Relaxed surfaces of W4Mo5S36Se6 (P3)

Miller indices refer to the conventional cell with roughly a = 9.3 Å, c = 16.2 Å. A slab's termination, or an adsorbate's site, needn't be the most stable one. Unless it was free, the lattice is the bulk crystal's, which may come from another functional.

A (0001) slab (5 Mo, 36 S, 6 Se and 4 W atoms), relaxed in r2SCAN+rVV10 with the first 12 atoms held:
51
Lattice="9.3377 0 0 -4.6688 8.0867 0 0 0 27.3376" pbc="T T F"
Se 1.134 2.131 11.733
Se -3.39 6.039 11.733
Se 2.256 8.003 11.733
S 2.97 1.731 12.874
S 6.354 1.707 12.874
S 4.683 4.649 12.874
S -0.122 3.383 13.038
S 1.8 6.29 13.038
S -1.679 6.501 13.038
S 2.533 0.124 14.052
S 7.964 2.131 14.052
S 3.51 5.831 14.052
S 1.205 2.117 6.944
S -3.438 5.985 6.944
S 2.233 8.072 6.944
S 6.332 1.649 7.998
S 2.931 1.778 7.998
S 0.015 3.423 7.984
S 4.744 4.66 7.998
S -1.712 6.362 7.984
S 1.697 6.388 7.984
Se 2.612 0.019 9.301
Se 8.016 2.253 9.301
Se 3.379 5.815 9.301
S 0.013 1.797 17.046
S 3.112 1.804 17.039
S 6.219 1.794 17.039
S -1.559 4.493 17.035
S 1.557 4.49 17.035
S 4.675 4.489 17.039
S -3.119 7.177 17.046
S 0.002 7.19 17.035
S 3.106 7.199 17.046
W 0 0 18.622
Mo 3.113 0.002 18.614
W 6.219 0.005 18.621
W 1.563 2.699 18.621
Mo 4.669 2.696 18.62
Mo 7.779 2.695 18.614
Mo 0 5.391 18.615
Mo 3.114 5.39 18.614
W 6.224 5.383 18.621
S 0.003 1.798 20.198
S 3.113 1.797 20.198
S 6.225 1.798 20.198
S -1.556 4.49 20.194
S 1.558 4.494 20.194
S 4.669 4.492 20.198
S -3.113 7.185 20.198
S -0.002 7.189 20.194
S 3.11 7.19 20.198

A (0001) slab (5 Mo, 36 S, 6 Se and 4 W atoms), relaxed in r2SCAN+rVV10 with the first 27 atoms held:
51
Lattice="9.3377 0 0 -4.6688 8.0867 0 0 0 28.0212" pbc="T T F"
S 0.013 1.803 12.484
S 3.113 1.808 12.475
S 6.216 1.792 12.475
S -1.557 4.5 12.475
S 1.55 4.489 12.475
S 4.678 4.487 12.475
S -3.114 7.174 12.484
S 0.006 7.185 12.475
S 3.101 7.197 12.484
W 0 0 14.034
Mo 3.121 0.005 14.027
W 6.218 0.004 14.047
W 1.563 2.699 14.047
Mo 4.669 2.696 14.033
Mo 7.772 2.7 14.027
Mo 0 5.391 14.043
Mo 3.113 5.381 14.027
W 6.225 5.383 14.047
S -0.018 1.802 15.585
S 3.123 1.795 15.595
S 6.222 1.807 15.595
S -1.557 4.488 15.605
S 1.561 4.494 15.605
S 4.662 4.485 15.595
S -3.099 7.201 15.585
S -0.004 7.191 15.605
S 3.117 7.17 15.585
Se 1.07 2.27 7.117
Se -3.238 6.025 7.117
Se 2.168 7.878 7.117
S 6.277 1.547 8.333
S 2.87 1.877 8.333
S 4.859 4.662 8.333
S -0.28 3.398 8.454
S 1.866 6.145 8.454
S -1.586 6.631 8.454
S 2.477 0.217 9.474
S 7.911 2.037 9.474
S 3.618 5.833 9.474
S 6.862 0.224 18.589
S 1.431 2.032 18.589
S 5.713 5.831 18.589
S 0.29 3.396 19.61
S -1.873 6.138 19.61
S 1.583 6.639 19.61
S 3.065 1.539 19.731
S 6.473 1.885 19.731
S 4.469 4.663 19.731
Se -1.063 2.272 20.947
Se 3.232 6.03 20.947
Se -2.169 7.871 20.947

A (0001) slab (10 Mo, 72 S, 12 Se and 8 W atoms), relaxed in r2SCAN+rVV10 with the first 60 atoms held:
102
Lattice="9.3377 0 0 -4.6688 8.0867 0 0 0 43.4383" pbc="T T F"
W 0 0 14.034
Mo 3.121 0.005 14.027
W 6.218 0.004 14.047
W 1.563 2.699 14.047
Mo 4.669 2.696 14.033
Mo 7.772 2.7 14.027
Mo 0 5.391 14.043
Mo 3.113 5.381 14.027
W 6.225 5.383 14.047
S -0.018 1.802 15.585
S 3.123 1.795 15.595
S 6.222 1.807 15.595
S -1.557 4.488 15.605
S 1.561 4.494 15.605
S 4.662 4.485 15.595
S -3.099 7.201 15.585
S -0.004 7.191 15.605
S 3.117 7.17 15.585
S 7.101 0.155 18.424
S 1.253 1.86 18.424
S 5.653 6.072 18.424
S 0.12 3.376 19.183
S -1.805 6.295 19.183
S 1.685 6.502 19.183
S 3.035 1.65 19.399
S 6.391 1.803 19.399
S 4.581 4.633 19.399
Se -1.306 2.565 20.651
Se 3.101 5.673 20.651
Se -1.794 7.936 20.651
Se 1.134 2.131 22.787
Se -3.39 6.039 22.787
Se 2.256 8.003 22.787
S 2.97 1.731 23.928
S 6.354 1.707 23.928
S 4.683 4.649 23.928
S -0.122 3.383 24.092
S 1.8 6.29 24.092
S -1.679 6.501 24.092
S 2.533 0.124 25.106
S 7.964 2.131 25.106
S 3.51 5.831 25.106
S 0.013 1.803 27.901
S 3.113 1.808 27.892
S 6.216 1.792 27.892
S -1.557 4.5 27.892
S 1.55 4.489 27.892
S 4.678 4.487 27.892
S -3.114 7.174 27.901
S 0.006 7.185 27.892
S 3.101 7.197 27.901
Mo 3.121 0.005 29.444
Mo 7.772 2.7 29.444
Mo 3.113 5.381 29.444
W 0 0 29.451
W 6.218 0.004 29.464
W 1.563 2.699 29.464
Mo 4.669 2.696 29.45
Mo 0 5.391 29.46
W 6.225 5.383 29.464
Se 1.064 2.276 7.099
Se -3.23 6.027 7.099
Se 2.166 7.871 7.099
S 6.271 1.537 8.318
S 2.864 1.887 8.318
S 4.871 4.663 8.318
S -0.291 3.397 8.436
S 1.873 6.136 8.436
S -1.582 6.641 8.436
S 2.474 0.224 9.456
S 7.907 2.03 9.456
S 3.626 5.832 9.456
S 0.011 1.801 12.46
S 3.11 1.808 12.454
S 6.217 1.789 12.454
S -1.559 4.5 12.454
S 1.551 4.486 12.454
S 4.68 4.489 12.454
S -3.115 7.176 12.46
S 0.008 7.187 12.454
S 3.104 7.196 12.46
S -0.01 1.799 31.028
S 3.119 1.795 31.034
S 6.223 1.804 31.034
S -1.559 4.489 31.042
S 1.56 4.492 31.042
S 4.664 4.488 31.034
S -3.105 7.196 31.028
S -0.002 7.192 31.042
S 3.116 7.178 31.028
S 6.86 0.221 34.032
S 1.43 2.035 34.032
S 5.716 5.83 34.032
S 0.287 3.398 35.052
S -1.869 6.139 35.052
S 1.582 6.636 35.052
S 3.064 1.542 35.174
S 6.471 1.882 35.174
S 4.472 4.663 35.174
Se -1.065 2.272 36.389
Se 3.234 6.029 36.389
Se -2.169 7.873 36.389

A (0001) slab (10 Mo, 72 S, 12 Se and 8 W atoms), relaxed in r2SCAN+rVV10 with the first 60 atoms held:
102
Lattice="9.3377 0 0 -4.6688 8.0867 0 0 0 42.7546" pbc="T T F"
S 2.97 1.731 12.874
S 6.354 1.707 12.874
S 4.683 4.649 12.874
S -0.122 3.383 13.038
S 1.8 6.29 13.038
S -1.679 6.501 13.038
S 2.533 0.124 14.052
S 7.964 2.131 14.052
S 3.51 5.831 14.052
S 0.013 1.803 16.846
S 3.113 1.808 16.838
S 6.216 1.792 16.838
S -1.557 4.5 16.838
S 1.55 4.489 16.838
S 4.678 4.487 16.838
S -3.114 7.174 16.846
S 0.006 7.185 16.838
S 3.101 7.197 16.846
W 0 0 18.397
Mo 3.121 0.005 18.389
W 6.218 0.004 18.409
W 1.563 2.699 18.409
Mo 4.669 2.696 18.396
Mo 7.772 2.7 18.389
Mo 0 5.391 18.406
Mo 3.113 5.381 18.389
W 6.225 5.383 18.409
S -0.018 1.802 19.948
S -3.099 7.201 19.948
S 3.117 7.17 19.948
S 3.123 1.795 19.958
S 6.222 1.807 19.958
S -1.557 4.488 19.968
S 1.561 4.494 19.968
S 4.662 4.485 19.958
S -0.004 7.191 19.968
S 7.101 0.155 22.787
S 1.253 1.86 22.787
S 5.653 6.072 22.787
S 0.12 3.376 23.546
S -1.805 6.295 23.546
S 1.685 6.502 23.546
S 3.035 1.65 23.762
S 6.391 1.803 23.762
S 4.581 4.633 23.762
Se -1.306 2.565 25.014
Se 3.101 5.673 25.014
Se -1.794 7.936 25.014
Se 1.134 2.131 27.15
Se -3.39 6.039 27.15
Se 2.256 8.003 27.15
S 2.97 1.731 28.291
S 6.354 1.707 28.291
S 4.683 4.649 28.291
S -0.122 3.383 28.455
S 1.8 6.29 28.455
S -1.679 6.501 28.455
S 2.533 0.124 29.469
S 7.964 2.131 29.469
S 3.51 5.831 29.469
S 1.207 2.122 6.923
S -3.434 5.981 6.923
S 2.228 8.071 6.923
S 6.334 1.649 7.978
S 2.93 1.776 7.978
S 0.018 3.422 7.972
S 4.742 4.661 7.978
S -1.714 6.36 7.972
S 1.696 6.391 7.972
Se 2.6 0.019 9.283
Se 8.021 2.242 9.283
Se 3.386 5.825 9.283
Se 1.149 2.169 11.696
Se -3.365 6.007 11.696
Se 2.216 7.997 11.696
S 3.113 1.804 32.449
S 6.219 1.794 32.449
S -1.559 4.493 32.445
S 1.557 4.49 32.445
S 4.675 4.489 32.449
S 0.002 7.19 32.445
S 0.013 1.797 32.456
S -3.119 7.177 32.456
S 3.106 7.199 32.456
W 0 0 34.032
Mo 3.113 0.002 34.024
W 6.219 0.005 34.032
W 1.563 2.699 34.032
Mo 4.669 2.696 34.03
Mo 7.779 2.695 34.024
Mo 0 5.391 34.025
Mo 3.114 5.39 34.024
W 6.224 5.383 34.032
S 0.003 1.799 35.608
S 3.113 1.797 35.608
S 6.225 1.797 35.608
S -1.556 4.49 35.605
S 1.558 4.494 35.605
S 4.669 4.492 35.608
S -3.113 7.185 35.608
S -0.002 7.189 35.605
S 3.11 7.19 35.608
